Relaxed structures from a DFT study of these cases:
- (ethylcyclopentadienyl)(pyrrolyl)ruthenium adsorbed on hydroxylated monoclinic ZrO2(-111), with 4.5 bridging OH per nm²
- the reaction O-H* + Ru(EtCp)(NC4H4) → O-Ru(EtCp)* + pyrrole (Ru(EtCp)(NC4H4) = (ethylcyclopentadienyl)(pyrrolyl)ruthenium) on hydroxylated monoclinic ZrO2(-111), with 4.5 bridging OH per nm²
- the reaction O-H* + Ru(EtCp)(NC4H4) → O-Ru(NC4H4)* + EtCpH (Ru(EtCp)(NC4H4) = (ethylcyclopentadienyl)(pyrrolyl)ruthenium) on hydroxylated monoclinic ZrO2(-111), with 4.5 bridging OH per nm²
- the reaction Ru(EtCp)(NC4H4) → Ru(NC4H4)* + EtCp* (Ru(EtCp)(NC4H4) = (ethylcyclopentadienyl)(pyrrolyl)ruthenium) on hydroxylated monoclinic ZrO2(-111), with 4.5 bridging OH per nm²

They can include metastable forms and reference structures, such as a clean host or a free molecule. Learned potentials proposed many of the starting structures, and made any amorphous part.

A slab (C11H25NO78RuZr36), relaxed in r2SCAN+rVV10 with the first 45 atoms held:
152
Lattice="11.9703 0 0 -4.9808 11.1149 0 0 0 32.5" pbc="T T F"
H 0.136 2.003 6.001
H 6.455 5.707 6.001
H 0.808 9.414 6
H 7.439 2.71 6.131
H 1.79 6.416 6.131
H -3.862 10.115 6.135
O -0.314 2.757 6.399
O 6.005 6.461 6.4
O 0.357 10.167 6.4
O 7.946 3.331 6.665
O 2.297 7.037 6.664
O -3.355 10.739 6.665
O 10.665 0.424 7.316
O 5.014 4.129 7.315
O -0.636 7.834 7.316
O 4.15 0.677 7.63
O 8.146 0.699 7.563
Zr 9.684 2.355 7.648
O -1.501 4.382 7.631
O 2.496 4.404 7.561
Zr 4.033 6.059 7.648
O -3.154 8.109 7.562
O 4.819 8.087 7.63
Zr -1.617 9.764 7.648
Zr 3.741 2.632 8.046
Zr -1.91 6.337 8.046
Zr 4.411 10.042 8.046
Zr 6.226 0.108 8.101
Zr 0.575 3.813 8.1
Zr 6.894 7.518 8.101
O 1.75 2.014 8.175
O 8.07 5.719 8.178
O 2.42 9.424 8.178
Zr 0.501 0.4 8.405
Zr 6.821 4.106 8.405
Zr 1.17 7.811 8.405
O 5.89 2.14 8.743
O 0.24 5.845 8.743
O 6.559 9.55 8.743
O -0.659 2.231 9.026
O 5.661 5.936 9.027
O 0.01 9.641 9.027
O 8.57 3.07 9.241
O 2.919 6.775 9.241
O -2.731 10.48 9.24
O 3.802 3.022 9.983
O -1.855 6.723 9.994
O 4.469 10.421 9.99
O 6.689 0.195 10.313
O 1.028 3.903 10.317
O 7.364 7.606 10.326
O 0.241 0.311 10.546
O 6.565 4.021 10.547
O 0.911 7.729 10.545
Zr 5.565 2.029 10.842
Zr 6.237 9.436 10.846
Zr -0.104 5.747 10.865
O 4.242 0.469 10.991
O -1.41 4.167 11.014
O 4.918 7.874 11.006
Zr -0.283 2.342 11.162
Zr 6.043 6.049 11.168
Zr 0.389 9.751 11.161
Zr 8.618 3.552 11.264
Zr 2.97 7.265 11.258
Zr -2.68 10.971 11.253
O 9.743 1.722 11.419
O 4.098 5.435 11.425
O -1.555 9.144 11.428
Zr 8.426 0.156 11.585
Zr 2.773 3.869 11.569
Zr -2.852 7.56 11.614
O 1.773 1.882 11.87
O 8.099 5.576 11.896
O 2.448 9.286 11.882
O 7.301 1.989 12.113
O 1.657 5.703 12.098
O -3.991 9.403 12.121
O 4.537 2.88 12.432
O 5.21 10.281 12.446
O -1.11 6.583 12.474
O -0.226 2.835 13.191
O 6.101 6.558 13.194
O 0.469 10.304 13.166
O 8.989 3.643 13.399
O 3.347 7.376 13.397
O -2.316 11.104 13.387
O 8.106 0.045 13.695
O 2.447 3.756 13.674
O -3.21 7.456 13.727
Zr 1.522 1.789 14.011
Zr 7.855 5.481 14.028
Zr 2.194 9.198 14.021
O 0.937 7.589 14.217
O 0.26 0.186 14.25
Zr 7.764 2.078 14.338
O 6.59 3.886 14.27
Zr 2.105 5.784 14.302
Zr -3.544 9.508 14.307
Zr 4.599 3.27 14.364
Zr 5.264 10.665 14.385
Zr -1.044 6.991 14.476
O -1.478 8.982 14.742
Zr -0.672 10.994 14.735
O 5.829 1.496 14.828
O 9.842 1.511 14.811
Zr -1.351 3.533 14.778
O 4.197 5.231 14.781
Zr 4.971 7.24 14.77
O 0.209 5.171 14.861
O 6.511 8.907 14.881
O 3.315 1.788 15.12
O -2.326 5.439 15.116
O 3.987 9.157 15.132
O 1 9.97 15.718
O 0.397 2.561 15.772
O 6.711 6.274 15.774
O 8.635 3.126 16.046
O 2.924 6.771 16.045
O -2.681 10.56 16.044
H 0.933 3.225 16.217
H 7.222 6.951 16.233
H 0.732 9.25 16.311
H 1.835 0.199 16.426
H 8.178 3.887 16.422
H 2.382 7.436 16.487
N -0.678 7.234 16.929
H -1.926 8.958 17.243
H 0.309 5.393 17.37
H 2.865 9.292 17.362
H 6.436 0.368 17.539
C -1.475 8.082 17.692
C -0.296 6.194 17.761
H -0.947 11.009 18.053
C 2.404 9.079 18.318
H 4.433 1.583 18.389
C 6.112 0.228 18.571
C 4.628 0.552 18.691
Ru 0.493 8.015 18.656
H 3.245 7.077 18.847
C -0.875 6.349 19.045
C -1.626 7.559 19.002
C 1.507 9.959 19.004
C 2.625 7.918 19.116
H 6.69 0.933 19.181
H 4.266 0.429 19.715
H -2.204 7.996 19.8
H -0.765 5.677 19.881
C 1.164 9.317 20.237
C 1.857 8.066 20.311
H 0.499 9.711 20.991
H 1.798 7.356 21.122

A slab (C11H25NO78RuZr36), relaxed in r2SCAN+rVV10 with the first 45 atoms held:
152
Lattice="11.9703 0 0 -4.9808 11.1149 0 0 0 32.5" pbc="T T F"
H 0.136 2.003 6.001
H 6.455 5.707 6.001
H 0.808 9.414 6
H 7.439 2.71 6.131
H 1.79 6.416 6.131
H -3.862 10.115 6.135
O -0.314 2.757 6.399
O 6.005 6.461 6.4
O 0.357 10.167 6.4
O 7.946 3.331 6.665
O 2.297 7.037 6.664
O -3.355 10.739 6.665
O 10.665 0.424 7.316
O 5.014 4.129 7.315
O -0.636 7.834 7.316
O 4.15 0.677 7.63
O 8.146 0.699 7.563
Zr 9.684 2.355 7.648
O -1.501 4.382 7.631
O 2.496 4.404 7.561
Zr 4.033 6.059 7.648
O -3.154 8.109 7.562
O 4.819 8.087 7.63
Zr -1.617 9.764 7.648
Zr 3.741 2.632 8.046
Zr -1.91 6.337 8.046
Zr 4.411 10.042 8.046
Zr 6.226 0.108 8.101
Zr 0.575 3.813 8.1
Zr 6.894 7.518 8.101
O 1.75 2.014 8.175
O 8.07 5.719 8.178
O 2.42 9.424 8.178
Zr 0.501 0.4 8.405
Zr 6.821 4.106 8.405
Zr 1.17 7.811 8.405
O 5.89 2.14 8.743
O 0.24 5.845 8.743
O 6.559 9.55 8.743
O -0.659 2.231 9.026
O 5.661 5.936 9.027
O 0.01 9.641 9.027
O 8.57 3.07 9.241
O 2.919 6.775 9.241
O -2.731 10.48 9.24
O 3.799 3.017 9.985
O -1.855 6.723 9.996
O 4.469 10.42 9.988
O 6.687 0.194 10.313
O 1.029 3.905 10.321
O 7.364 7.607 10.328
O 0.242 0.311 10.546
O 6.564 4.021 10.546
O 0.911 7.728 10.545
Zr 5.563 2.029 10.842
Zr 6.239 9.435 10.845
Zr -0.108 5.749 10.872
O 4.245 0.467 11.002
O -1.41 4.166 11.014
O 4.917 7.876 11.002
Zr -0.283 2.342 11.161
Zr 6.042 6.05 11.167
Zr 0.388 9.749 11.164
Zr 8.618 3.55 11.261
Zr 2.97 7.264 11.254
Zr -2.68 10.969 11.256
O 9.742 1.721 11.417
O 4.093 5.433 11.417
O -1.556 9.143 11.424
Zr 8.426 0.155 11.582
Zr 2.773 3.868 11.573
Zr -2.847 7.559 11.62
O 1.774 1.881 11.872
O 8.1 5.576 11.892
O 2.446 9.286 11.882
O 7.297 1.988 12.11
O 1.656 5.704 12.108
O -3.989 9.402 12.124
O 4.541 2.881 12.438
O 5.21 10.283 12.442
O -1.111 6.584 12.481
O -0.227 2.833 13.19
O 6.088 6.546 13.187
O 0.457 10.274 13.183
O 8.982 3.634 13.393
O 3.345 7.372 13.388
O -2.312 11.104 13.389
O 8.099 0.047 13.691
O 2.446 3.755 13.678
O -3.214 7.455 13.737
Zr 1.524 1.788 14.012
Zr 7.847 5.478 14.015
Zr 2.189 9.188 14.019
O 0.931 7.59 14.236
O 0.264 0.186 14.251
Zr 7.766 2.077 14.326
O 6.586 3.887 14.286
Zr 2.103 5.791 14.3
Zr -3.541 9.51 14.31
Zr 4.597 3.268 14.373
Zr 5.267 10.667 14.379
Zr -1.059 6.982 14.506
O -1.476 8.982 14.738
O 9.841 1.509 14.808
Zr -1.349 3.533 14.773
O 4.183 5.225 14.796
Zr 4.956 7.244 14.774
Zr -0.675 10.979 14.753
O 5.837 1.494 14.862
O 0.21 5.166 14.856
O 6.511 8.908 14.882
O 3.319 1.778 15.12
O -2.337 5.417 15.095
O 3.986 9.17 15.118
O 0.39 2.554 15.772
O 6.723 6.304 15.758
O 1.046 9.977 15.76
O 8.624 3.108 16.049
O 2.986 6.843 16.024
O -2.673 10.558 16.047
H 7.215 7.065 16.094
H 0.913 3.209 16.246
H 1.56 10.61 16.272
H 1.842 0.196 16.43
H 8.147 3.869 16.4
H 2.53 7.598 16.414
N -0.609 7.242 16.89
H 0.729 5.603 17.214
H -1.603 9.106 17.276
C 0.295 6.494 17.632
H 7.809 5.759 17.708
C -0.939 8.347 17.664
H 7.875 8.678 17.8
H 6.386 7.731 17.995
H 9.557 3.802 18.291
C 7.053 8.444 18.482
C 8.423 5.707 18.597
H 6.486 9.362 18.645
Ru -1.544 6.562 18.759
C 9.357 4.668 18.903
C 0.572 7.136 18.866
C -0.223 8.317 18.887
H 1.257 6.792 19.623
C 8.435 6.667 19.656
H -0.271 9.056 19.671
C 7.578 7.886 19.798
C -2.013 4.981 20.158
H -3.822 8.651 20.332
H 6.728 7.634 20.446
C -2.571 6.216 20.616
H -1.257 4.399 20.664
H -2.318 6.724 21.535

A slab (C11H25NO78RuZr36), relaxed in r2SCAN+rVV10 with the first 45 atoms held:
152
Lattice="11.9703 0 0 -4.9808 11.1149 0 0 0 32.5" pbc="T T F"
H 0.136 2.003 6.001
H 6.455 5.707 6.001
H 0.808 9.414 6
H 7.439 2.71 6.131
H 1.79 6.416 6.131
H -3.862 10.115 6.135
O -0.314 2.757 6.399
O 6.005 6.461 6.4
O 0.357 10.167 6.4
O 7.946 3.331 6.665
O 2.297 7.037 6.664
O -3.355 10.739 6.665
O 10.665 0.424 7.316
O 5.014 4.129 7.315
O -0.636 7.834 7.316
O 4.15 0.677 7.63
O 8.146 0.699 7.563
Zr 9.684 2.355 7.648
O -1.501 4.382 7.631
O 2.496 4.404 7.561
Zr 4.033 6.059 7.648
O -3.154 8.109 7.562
O 4.819 8.087 7.63
Zr -1.617 9.764 7.648
Zr 3.741 2.632 8.046
Zr -1.91 6.337 8.046
Zr 4.411 10.042 8.046
Zr 6.226 0.108 8.101
Zr 0.575 3.813 8.1
Zr 6.894 7.518 8.101
O 1.75 2.014 8.175
O 8.07 5.719 8.178
O 2.42 9.424 8.178
Zr 0.501 0.4 8.405
Zr 6.821 4.106 8.405
Zr 1.17 7.811 8.405
O 5.89 2.14 8.743
O 0.24 5.845 8.743
O 6.559 9.55 8.743
O -0.659 2.231 9.026
O 5.661 5.936 9.027
O 0.01 9.641 9.027
O 8.57 3.07 9.241
O 2.919 6.775 9.241
O -2.731 10.48 9.24
O 3.791 3.01 9.994
O -1.849 6.731 9.995
O 4.467 10.416 9.983
O 6.68 0.196 10.301
O 1.033 3.901 10.339
O 7.361 7.599 10.317
O 0.248 0.316 10.543
O 6.561 4.021 10.547
O 0.913 7.724 10.543
Zr 5.553 2.031 10.844
Zr 6.242 9.431 10.841
Zr -0.115 5.756 10.896
O 4.238 0.467 11.016
O -1.406 4.17 11.027
O 4.92 7.876 11.03
Zr 0.4 9.74 11.124
Zr -0.28 2.342 11.166
Zr 6.047 6.046 11.166
Zr 8.617 3.556 11.257
Zr 2.974 7.248 11.254
Zr -2.687 10.962 11.272
O 9.736 1.732 11.397
O 4.087 5.422 11.411
O -1.543 9.154 11.446
Zr 8.429 0.166 11.569
Zr 2.767 3.86 11.601
Zr -2.835 7.559 11.615
O 1.769 1.866 11.907
O 8.107 5.586 11.887
O 2.464 9.278 11.861
O 7.293 1.989 12.101
O 1.653 5.704 12.133
O -3.998 9.392 12.104
O 5.239 10.352 12.419
O 4.534 2.869 12.461
O -1.103 6.609 12.492
O 0.512 10.315 13.121
O -0.239 2.786 13.207
O 6.077 6.486 13.184
O 8.974 3.633 13.381
O 3.333 7.369 13.398
O -2.38 11.083 13.453
O 8.106 0.046 13.673
O 2.43 3.741 13.717
O -3.171 7.467 13.733
Zr 7.83 5.474 14.012
Zr 2.229 9.178 14.002
Zr 1.499 1.773 14.059
Zr 7.791 2.09 14.313
O 6.581 3.884 14.291
Zr 2.078 5.798 14.336
O 0.905 7.637 14.297
Zr -3.569 9.441 14.349
Zr 4.589 3.268 14.396
Zr 5.251 10.66 14.366
O 0.292 0.146 14.518
Zr -1.085 7.034 14.58
O 6.379 8.847 14.641
Zr -0.56 11.002 14.638
O 9.835 1.519 14.796
Zr -1.358 3.55 14.785
O 4.175 5.21 14.807
Zr 4.96 7.242 14.772
O -1.49 9.154 14.849
O 5.862 1.513 14.86
O 0.178 5.217 14.86
O 3.324 1.712 15.141
O -2.343 5.418 15.055
O 3.962 9.194 15.146
O 1.129 10.044 15.701
O 0.379 2.625 15.784
O 6.751 6.337 15.751
O 8.647 3.131 16.038
O 2.984 6.844 16.027
H 7.325 7.018 16.138
H 1.64 10.723 16.153
H 0.87 3.28 16.292
H 8.17 3.879 16.416
H 2.528 7.591 16.431
O -3.629 8.983 16.429
H 7.417 9.066 16.687
N -1.318 7.297 16.881
H 0.155 8.824 17.18
H 2.93 1.306 17.35
H 9.064 6.002 17.339
H 0.392 0.54 17.405
C -0.699 8.322 17.607
C -2.234 6.769 17.695
H 5.263 1.308 17.874
C 2.482 0.715 18.136
C 1.11 0.335 18.188
Ru -2.581 9.668 18.237
H 0.654 10.724 18.177
C 5.548 0.589 18.647
H 6.529 0.883 19.022
C -2.23 7.39 18.964
C -1.114 8.289 18.96
C 3.132 0.227 19.328
C -4.094 10.696 19.371
H 6.938 10.267 19.69
C 4.523 0.544 19.774
H -2.804 7.074 19.822
H -0.59 8.685 19.817
C -2.842 10.632 20.085
H 4.5 1.514 20.285
H -0.148 10.931 20.53
H -2.681 10.156 21.041

A slab (C11H25NO78RuZr36), relaxed in r2SCAN+rVV10 with the first 45 atoms held:
152
Lattice="11.9703 0 0 -4.9808 11.1149 0 0 0 32.5" pbc="T T F"
H 0.136 2.003 6.001
H 6.455 5.707 6.001
H 0.808 9.414 6
H 7.439 2.71 6.131
H 1.79 6.416 6.131
H -3.862 10.115 6.135
O -0.314 2.757 6.399
O 6.005 6.461 6.4
O 0.357 10.167 6.4
O 7.946 3.331 6.665
O 2.297 7.037 6.664
O -3.355 10.739 6.665
O 10.665 0.424 7.316
O 5.014 4.129 7.315
O -0.636 7.834 7.316
O 4.15 0.677 7.63
O 8.146 0.699 7.563
Zr 9.684 2.355 7.648
O -1.501 4.382 7.631
O 2.496 4.404 7.561
Zr 4.033 6.059 7.648
O -3.154 8.109 7.562
O 4.819 8.087 7.63
Zr -1.617 9.764 7.648
Zr 3.741 2.632 8.046
Zr -1.91 6.337 8.046
Zr 4.411 10.042 8.046
Zr 6.226 0.108 8.101
Zr 0.575 3.813 8.1
Zr 6.894 7.518 8.101
O 1.75 2.014 8.175
O 8.07 5.719 8.178
O 2.42 9.424 8.178
Zr 0.501 0.4 8.405
Zr 6.821 4.106 8.405
Zr 1.17 7.811 8.405
O 5.89 2.14 8.743
O 0.24 5.845 8.743
O 6.559 9.55 8.743
O -0.659 2.231 9.026
O 5.661 5.936 9.027
O 0.01 9.641 9.027
O 8.57 3.07 9.241
O 2.919 6.775 9.241
O -2.731 10.48 9.24
O 3.8 3.011 9.988
O -1.851 6.722 9.985
O 4.465 10.428 9.996
O 6.695 0.197 10.328
O 1.037 3.899 10.312
O 7.349 7.611 10.321
O 0.242 0.318 10.545
O 6.562 4.016 10.546
O 0.913 7.726 10.546
Zr 5.57 2.025 10.844
Zr -0.087 5.734 10.842
Zr 6.212 9.454 10.872
O 4.247 0.466 11.002
O -1.405 4.172 11.002
O 4.91 7.871 11.014
Zr -0.281 2.34 11.164
Zr 6.037 6.047 11.163
Zr 0.392 9.755 11.166
Zr 8.621 3.559 11.256
Zr 2.968 7.255 11.261
Zr -2.68 10.969 11.254
O 9.746 1.733 11.424
O 4.091 5.426 11.417
O -1.557 9.138 11.416
Zr 8.454 0.149 11.62
Zr 2.775 3.86 11.582
Zr -2.877 7.573 11.573
O 1.777 1.876 11.882
O 8.094 5.586 11.872
O 2.45 9.281 11.892
O 7.312 1.993 12.124
O 1.647 5.693 12.11
O -3.994 9.409 12.108
O 4.541 2.873 12.442
O -1.108 6.587 12.439
O 5.209 10.289 12.481
O -0.212 2.864 13.182
O 6.093 6.538 13.191
O 0.438 10.251 13.186
O 8.989 3.694 13.389
O 3.332 7.339 13.393
O -2.305 11.077 13.387
O 8.086 0.046 13.736
O 2.449 3.752 13.691
O -3.204 7.46 13.678
Zr 1.519 1.778 14.018
Zr 7.844 5.494 14.012
Zr 2.197 9.184 14.015
O 0.262 0.181 14.236
Zr 7.76 2.1 14.31
O 6.584 3.891 14.252
Zr 2.118 5.782 14.326
O 0.937 7.592 14.287
Zr -3.547 9.496 14.3
Zr 4.597 3.257 14.379
Zr -1.052 6.973 14.373
Zr 5.261 10.687 14.505
O 9.826 1.573 14.738
Zr -1.344 3.569 14.753
O 4.19 5.214 14.808
Zr 4.971 7.238 14.775
O -1.467 8.93 14.796
Zr -0.694 10.949 14.774
O 5.842 1.498 14.881
O 0.187 5.199 14.862
O 6.53 8.871 14.856
O 3.316 1.761 15.118
O -2.33 5.483 15.12
O 3.984 9.123 15.095
O 0.377 2.568 15.759
O 6.711 6.259 15.773
O 1.073 10.009 15.758
O 8.63 3.148 16.047
O 2.98 6.815 16.05
O -2.663 10.548 16.024
H 1.565 10.769 16.095
H 7.234 6.914 16.246
H 0.891 3.201 16.27
H 1.861 0.188 16.414
H 8.164 3.901 16.43
H 2.505 7.578 16.4
N 5.714 10.946 16.891
H 7.041 9.298 17.215
H 9.717 1.705 17.273
C 6.614 10.193 17.632
C 10.377 0.942 17.662
H 2.158 9.472 17.722
H 7.225 1.276 17.771
H 5.727 0.344 17.976
H 3.897 7.516 18.335
C 6.399 1.06 18.454
H 5.839 1.985 18.601
C 2.77 9.431 18.612
Ru 4.778 10.282 18.763
C 11.096 0.91 18.882
C 3.701 8.393 18.934
C 6.899 10.837 18.863
H -4.385 10.49 19.619
H 11.058 1.653 19.663
C 2.786 10.406 19.657
C 6.916 0.517 19.78
C 4.302 8.722 20.184
H 7.491 1.287 20.303
H 6.064 0.281 20.429
C 3.748 9.965 20.624
H 5.053 8.144 20.7
H 4 10.485 21.537

A slab (C11H25NO78RuZr36), relaxed in r2SCAN+rVV10 with the first 45 atoms held:
152
Lattice="11.9703 0 0 -4.9808 11.1149 0 0 0 32.5" pbc="T T F"
H 0.136 2.003 6.001
H 6.455 5.707 6.001
H 0.808 9.414 6
H 7.439 2.71 6.131
H 1.79 6.416 6.131
H -3.862 10.115 6.135
O -0.314 2.757 6.399
O 6.005 6.461 6.4
O 0.357 10.167 6.4
O 7.946 3.331 6.665
O 2.297 7.037 6.664
O -3.355 10.739 6.665
O 10.665 0.424 7.316
O 5.014 4.129 7.315
O -0.636 7.834 7.316
O 4.15 0.677 7.63
O 8.146 0.699 7.563
Zr 9.684 2.355 7.648
O -1.501 4.382 7.631
O 2.496 4.404 7.561
Zr 4.033 6.059 7.648
O -3.154 8.109 7.562
O 4.819 8.087 7.63
Zr -1.617 9.764 7.648
Zr 3.741 2.632 8.046
Zr -1.91 6.337 8.046
Zr 4.411 10.042 8.046
Zr 6.226 0.108 8.101
Zr 0.575 3.813 8.1
Zr 6.894 7.518 8.101
O 1.75 2.014 8.175
O 8.07 5.719 8.178
O 2.42 9.424 8.178
Zr 0.501 0.4 8.405
Zr 6.821 4.106 8.405
Zr 1.17 7.811 8.405
O 5.89 2.14 8.743
O 0.24 5.845 8.743
O 6.559 9.55 8.743
O -0.659 2.231 9.026
O 5.661 5.936 9.027
O 0.01 9.641 9.027
O 8.57 3.07 9.241
O 2.919 6.775 9.241
O -2.731 10.48 9.24
O 3.797 3.018 9.986
O -1.853 6.72 9.988
O 4.469 10.424 9.988
O 6.686 0.197 10.315
O 1.034 3.898 10.316
O 7.356 7.606 10.318
O 0.244 0.316 10.546
O 6.562 4.021 10.545
O 0.91 7.725 10.546
Zr 5.561 2.031 10.843
Zr -0.089 5.735 10.844
Zr 6.232 9.441 10.846
O 4.243 0.467 11
O -1.405 4.168 11.011
O 4.915 7.875 11.011
Zr -0.283 2.34 11.171
Zr 6.036 6.047 11.169
Zr 0.39 9.751 11.164
Zr 8.619 3.557 11.261
Zr 2.967 7.264 11.266
Zr -2.68 10.968 11.262
O 9.743 1.727 11.422
O 4.093 5.432 11.423
O -1.556 9.137 11.427
Zr 8.426 0.158 11.584
Zr 2.773 3.866 11.583
Zr -2.874 7.57 11.587
O 1.778 1.876 11.888
O 8.096 5.581 11.887
O 2.446 9.288 11.881
O 7.303 1.996 12.109
O 1.65 5.696 12.106
O -3.997 9.406 12.113
O 4.536 2.884 12.437
O -1.114 6.582 12.442
O 5.217 10.292 12.443
O -0.222 2.842 13.198
O 6.098 6.553 13.196
O 0.451 10.281 13.176
O 8.994 3.659 13.399
O 3.341 7.36 13.397
O -2.299 11.073 13.402
O 8.107 0.052 13.685
O 2.449 3.758 13.691
O -3.199 7.462 13.693
Zr 1.532 1.784 14.028
Zr 7.849 5.487 14.025
Zr 2.198 9.202 14.033
O 0.936 7.581 14.234
O 0.272 0.184 14.256
Zr 7.764 2.083 14.321
O 6.589 3.892 14.259
Zr 2.111 5.792 14.329
Zr -3.531 9.498 14.328
Zr 4.598 3.268 14.374
Zr -1.046 6.964 14.383
Zr 5.275 10.671 14.383
O 5.832 1.507 14.82
O 9.845 1.519 14.797
Zr -1.351 3.538 14.786
O 4.189 5.23 14.808
Zr 4.97 7.244 14.781
O -1.463 8.922 14.831
Zr -0.656 10.962 14.77
O 0.192 5.195 14.876
O 6.529 8.909 14.885
O 3.324 1.773 15.133
O -2.327 5.464 15.12
O 4.012 9.156 15.096
O 1.076 10.004 15.681
O 0.396 2.568 15.773
O 6.716 6.276 15.768
O 8.632 3.124 16.041
O 2.961 6.836 16.045
O -2.672 10.548 16.049
H 0.903 3.228 16.258
H 7.226 6.935 16.252
H 1.841 0.186 16.429
H 8.168 3.874 16.432
H 0.922 9.388 16.44
H 2.453 7.548 16.453
H 8.788 0.617 17.191
H 6.384 0.948 17.163
H -1.591 8.948 17.432
H 3.376 10.081 17.663
N 0.459 8.463 17.862
H 3.885 1.383 18.022
H 4.979 10.732 18.047
C 3.917 10.977 17.975
C 6.068 0.926 18.195
C -0.867 8.702 18.198
C 4.732 1.141 18.648
H 2.175 7.948 19.047
C 1.127 8.207 19.049
Ru 0.349 10.222 19.155
C 8.375 0.393 19.305
C 6.897 0.626 19.321
H 8.877 1.341 19.536
C -1.05 8.579 19.601
C 4.719 0.968 20.066
C 0.226 8.262 20.148
H -1.977 8.697 20.138
H 3.649 10.82 20.117
C 6.053 0.653 20.479
H 3.86 1.061 20.711
H 0.465 8.083 21.184
H 6.374 0.465 21.493

A slab (C7H20O78RuZr36), relaxed in r2SCAN+rVV10 with the first 45 atoms held:
142
Lattice="11.9703 0 0 -4.9808 11.1149 0 0 0 32.5" pbc="T T F"
H 0.136 2.003 6.001
H 6.455 5.707 6.001
H 0.808 9.414 6
H 7.439 2.711 6.131
H 1.79 6.416 6.131
H -3.862 10.115 6.135
O -0.314 2.757 6.399
O 6.005 6.461 6.4
O 0.357 10.167 6.4
O 7.946 3.331 6.665
O 2.297 7.037 6.664
O -3.355 10.739 6.665
O 10.665 0.424 7.316
O 5.014 4.129 7.315
O -0.636 7.834 7.316
O 4.149 0.677 7.63
O 8.146 0.699 7.563
Zr 9.684 2.355 7.648
O -1.501 4.382 7.631
O 2.496 4.404 7.561
Zr 4.033 6.059 7.648
O -3.155 8.109 7.562
O 4.819 8.087 7.63
Zr -1.617 9.764 7.648
Zr 3.741 2.632 8.046
Zr -1.91 6.337 8.046
Zr 4.411 10.042 8.046
Zr 6.226 0.108 8.101
Zr 0.575 3.813 8.1
Zr 6.894 7.518 8.101
O 1.751 2.014 8.175
O 8.07 5.719 8.178
O 2.42 9.424 8.178
Zr 0.501 0.4 8.405
Zr 6.821 4.106 8.405
Zr 1.17 7.811 8.405
O 5.89 2.14 8.743
O 0.24 5.845 8.743
O 6.559 9.55 8.743
O -0.659 2.231 9.026
O 5.661 5.936 9.027
O 0.01 9.641 9.027
O 8.57 3.07 9.241
O 2.919 6.775 9.241
O -2.731 10.48 9.241
O 3.795 3.021 9.977
O -1.858 6.712 9.995
O 4.472 10.437 9.996
O 6.684 0.176 10.308
O 1.029 3.903 10.304
O 7.357 7.603 10.332
O 0.242 0.31 10.542
O 6.564 4.03 10.542
O 0.915 7.729 10.547
Zr 5.568 2.022 10.835
Zr -0.096 5.735 10.845
Zr 6.219 9.45 10.87
O 4.247 0.461 11.02
O -1.408 4.168 11.03
O 4.915 7.88 11.012
Zr -0.274 2.332 11.129
Zr 6.044 6.045 11.173
Zr 0.394 9.749 11.168
Zr 8.609 3.543 11.282
Zr 2.97 7.269 11.256
Zr -2.676 10.953 11.255
O 9.763 1.734 11.449
O 4.093 5.442 11.419
O -1.563 9.126 11.411
Zr 8.436 0.168 11.606
Zr 2.776 3.873 11.564
Zr -2.879 7.562 11.6
O 1.785 1.869 11.861
O 8.1 5.562 11.915
O 2.462 9.297 11.893
O 7.3 1.985 12.045
O 1.65 5.704 12.101
O -3.997 9.402 12.131
O 4.534 2.906 12.411
O -1.106 6.582 12.458
O 5.221 10.311 12.479
O -0.178 2.877 13.146
O 6.106 6.559 13.195
O 0.44 10.204 13.187
O 3.341 7.362 13.39
O -2.308 11.067 13.393
O 8.952 3.633 13.482
O 8.139 0.083 13.729
O 2.45 3.759 13.669
O -3.205 7.443 13.711
Zr 1.551 1.768 14.001
Zr 2.191 9.2 14.023
Zr 7.842 5.481 14.061
O 0.273 0.193 14.296
O 6.554 3.894 14.323
Zr 2.148 5.807 14.311
O 0.944 7.596 14.29
Zr -3.54 9.488 14.341
Zr 7.673 2.076 14.419
Zr 4.56 3.254 14.351
Zr -1.055 6.973 14.396
Zr 5.274 10.679 14.466
O 5.706 1.451 14.69
Zr -1.211 3.611 14.679
O 0.219 5.211 14.843
O 4.18 5.227 14.798
Zr 4.977 7.255 14.775
O -1.466 8.914 14.794
O 6.498 8.915 14.84
Zr -0.69 10.957 14.776
O 9.916 1.639 14.911
O 3.275 1.781 15.142
O -2.304 5.417 15.132
O 3.989 9.151 15.106
O 0.472 2.63 15.721
O 1.076 10.022 15.747
O 6.688 6.298 15.769
O 3.005 6.838 16.042
O -2.615 10.55 16.031
H 1.012 3.265 16.202
H 1.592 10.674 16.239
O 7.992 2.376 16.332
H 1.955 0.228 16.392
H 6.495 5.571 16.371
H 2.536 7.589 16.423
Ru 9.502 1.285 16.913
H 5.64 9.686 17.265
H 0.321 0.675 17.526
H 2.904 9.508 17.579
C 5.421 10.621 17.763
C 11.298 0.591 17.934
H 6.543 0.54 18.148
C 4.179 10.944 18.439
C 2.982 10.057 18.522
C 10.616 1.601 18.683
H 0.825 10.145 18.722
C 1.688 10.804 18.826
H -0.951 2.57 18.938
C 9.315 1.113 19.038
H 3.164 9.299 19.295
H 8.567 1.649 19.601
H 6.671 0.084 19.843
